Relaxed surfaces of Hf2N2Te (P63/mmc)

Miller indices refer to the conventional cell with roughly a = 3.7 Å, c = 14.0 Å. A slab's termination, or an adsorbate's site, needn't be the most stable one. Unless it was free, the lattice is the bulk crystal's, which may come from another functional.

A (0001) slab (8 Hf, 8 N and 4 Te atoms), relaxed in r2SCAN:
20
Lattice="3.6704 0 0 0 6.3573 0 0 0 28.9817" pbc="T T F"
Te 0 0.101 7.581
Hf 1.835 5.402 9.628
Hf 0 2.042 9.841
N 0 4.13 9.974
N 1.835 1.11 10.197
N 1.835 5.281 11.81
N 0 2.108 11.943
Hf 0 4.234 12.193
Hf 1.835 1.035 12.335
Te 1.835 3.166 14.478
Te 0 6.344 14.504
Hf 0 4.214 16.647
Hf 1.835 1.055 16.789
N 1.835 5.286 17.039
N 0 2.102 17.171
N 0 4.288 18.785
N 1.835 0.951 19.008
Hf 1.835 5.221 19.14
Hf 0 2.223 19.354
Te 1.835 3.279 21.4

A (0001) slab (4 Hf, 4 N and 2 Te atoms), relaxed in r2SCAN with the first 3 atoms held:
10
Lattice="3.6704 0 0 -1.8352 3.1786 0 0 0 26.7579" pbc="T T F"
N 0 2.119 11.871
Hf 1.835 1.06 12.267
Te 0 0 14.491
Te 0 0 7.444
Hf 0 2.119 9.677
N 1.835 1.06 10.172
Hf 1.835 1.06 16.607
N 0 2.119 17.056
N 1.835 1.06 18.976
Hf 0 2.119 19.066
